Relaxed structures: Pm-3m NiAl(110) on Pm-3m NbO(100)

3 cells of NiAl(110) on 2 of NbO(100), with [1-10] along [010]; the film is strained by +4.2% and −1.8% in the plane and +0.5% along its normal. The learned potential PET-MAD placed the film on the substrate, for up to three pairs of terminations. DFT then relaxed up to 6 Å on each side of the interface, with the rest of the substrate held and the rest of the film rigid, and the same atoms of each slab alone.

The strained slab of Pm-3m NiAl(110) alone (18 Al and 18 Ni atoms), relaxed in r2SCAN+rVV10:
36
Lattice="4.2084 0 0 0 8.4168 0 0 0 24" pbc="T T F"
Al 0.024 1.623 6.87
Al 0.024 4.429 6.87
Al 0.024 7.234 6.87
Ni 2.128 0.221 7.038
Ni 2.128 3.026 7.038
Ni 2.128 5.832 7.038
Ni 0.025 0.221 8.965
Al 2.129 1.623 8.963
Ni 0.025 3.026 8.965
Al 2.129 4.429 8.963
Ni 0.025 5.832 8.965
Al 2.129 7.235 8.963
Ni 2.127 0.221 10.977
Al 0.023 1.623 10.99
Ni 2.127 3.026 10.977
Al 0.023 4.429 10.99
Ni 2.127 5.832 10.977
Al 0.023 7.234 10.99
Ni 0.021 0.22 13.019
Al 2.127 1.623 13.007
Ni 0.021 3.026 13.019
Al 2.127 4.429 13.007
Ni 0.021 5.831 13.019
Al 2.127 7.235 13.007
Ni 2.132 0.22 14.994
Al 0.028 1.623 15.049
Ni 2.132 3.026 14.994
Al 0.028 4.429 15.049
Ni 2.132 5.831 14.994
Al 0.028 7.235 15.049
Ni 0.028 0.221 16.986
Ni 0.028 3.026 16.986
Ni 0.028 5.832 16.986
Al 2.132 1.624 17.097
Al 2.132 4.43 17.097
Al 2.132 7.236 17.097
